Relaxed crystal structures

ThMgGa (P-62m), relaxed in r2SCAN:
{"group": "P-62m", "cell": {"a": 7.514, "c": 4.444}, "sites": [["Th", "3f", 0.412, 0, 0], ["Ga", "1a", 0, 0, 0], ["Ga", "2d", "1/3", "2/3", 0.5], ["Mg", "3g", 0.7597, 0, 0.5]]}

Th3IrGa5 (P-62m), relaxed in r2SCAN:
{"group": "P-62m", "cell": {"a": 7.167, "c": 4.358}, "sites": [["Th", "3f", 0.4053, 0, 0], ["Ir", "1a", 0, 0, 0], ["Ga", "2d", "1/3", "2/3", 0.5], ["Ga", "3g", 0.7702, 0, 0.5]]}

Th3IrGa2Al3 (P-62m), relaxed in r2SCAN:
{"group": "P-62m", "cell": {"a": 7.184, "c": 4.378}, "sites": [["Th", "3f", 0.4084, 0, 0], ["Ir", "1a", 0, 0, 0], ["Ga", "2d", "1/3", "2/3", 0.5], ["Al", "3g", 0.7757, 0, 0.5]]}

Th3IrZn3Ga2 (P-62m), relaxed in r2SCAN:
{"group": "P-62m", "cell": {"a": 7.009, "c": 4.521}, "sites": [["Th", "3f", 0.3983, 0, 0], ["Ir", "1a", 0, 0, 0], ["Ga", "2d", "1/3", "2/3", 0.5], ["Zn", "3g", 0.7723, 0, 0.5]]}

Th3OsGa2Al3 (P-62m), relaxed in r2SCAN:
{"group": "P-62m", "cell": {"a": 7.179, "c": 4.402}, "sites": [["Th", "3f", 0.4052, 0, 0], ["Os", "1a", 0, 0, 0], ["Ga", "2d", "1/3", "2/3", 0.5], ["Al", "3g", 0.7776, 0, 0.5]]}

Th3NiGa2Al3 (P-62m), relaxed in r2SCAN:
{"group": "P-62m", "cell": {"a": 7.162, "c": 4.338}, "sites": [["Th", "3f", 0.3985, 0, 0], ["Ni", "1a", 0, 0, 0], ["Ga", "2d", "1/3", "2/3", 0.5], ["Al", "3g", 0.7765, 0, 0.5]]}

ThRuGa (P-62m), relaxed in r2SCAN:
{"group": "P-62m", "cell": {"a": 7.268, "c": 3.961}, "sites": [["Th", "3f", 0.4198, 0, 0], ["Ru", "1a", 0, 0, 0], ["Ru", "2d", "1/3", "2/3", 0.5], ["Ga", "3g", 0.7642, 0, 0.5]]}

Th3IrPt2Ga3 (P-62m), relaxed in r2SCAN:
{"group": "P-62m", "cell": {"a": 7.303, "c": 4.104}, "sites": [["Th", "3f", 0.4095, 0, 0], ["Ir", "1a", 0, 0, 0], ["Pt", "2d", "1/3", "2/3", 0.5], ["Ga", "3g", 0.7671, 0, 0.5]]}
